Relaxed structures from a DFT study of these cases:
- solid Mn(CO)5I; molecular crystal, 2 formula units per primitive cell
- gaseous Mn(CO)5I; 2 formula units per primitive cell

They can include metastable forms, forms that only their symmetry keeps from distorting, and reference structures, such as a clean host or a free molecule. Many lattices were held, and may come from another functional.

The crystal (Mn(CO)5I), relaxed in rev-vdW-DF2 with the lattice free:
{"group": "Cmcm", "cell": {"a": 7.483, "b": 10.789, "c": 10.603}, "sites": [["C", "4c", 0, 0.3147, 0.25], ["C", "16h", 0.1775, 0.1353, 0.1287], ["I", "4c", 0, 0.1046, 0.75], ["Mn", "4c", 0, 0.1472, 0.25], ["O", "4c", 0, 0.4221, 0.25], ["O", "16h", 0.2093, 0.3743, 0.5556]]}

A free molecule (5 C, 1 I, 1 Mn and 5 O atoms), relaxed in rev-vdW-DF2:
12
pbc="F F F"
O -2.016 0.925 -1.885
O 2.103 1.975 -0.85
O -0.816 1.862 2.217
O -1.717 -2.152 1.211
O 1.201 -2.039 -1.856
I 1.906 -0.875 1.782
C -1.213 0.557 -1.134
C 1.307 1.212 -0.514
C -0.492 1.143 1.376
C -1.048 -1.331 0.756
C 0.751 -1.262 -1.134
Mn 0.033 -0.015 0.031
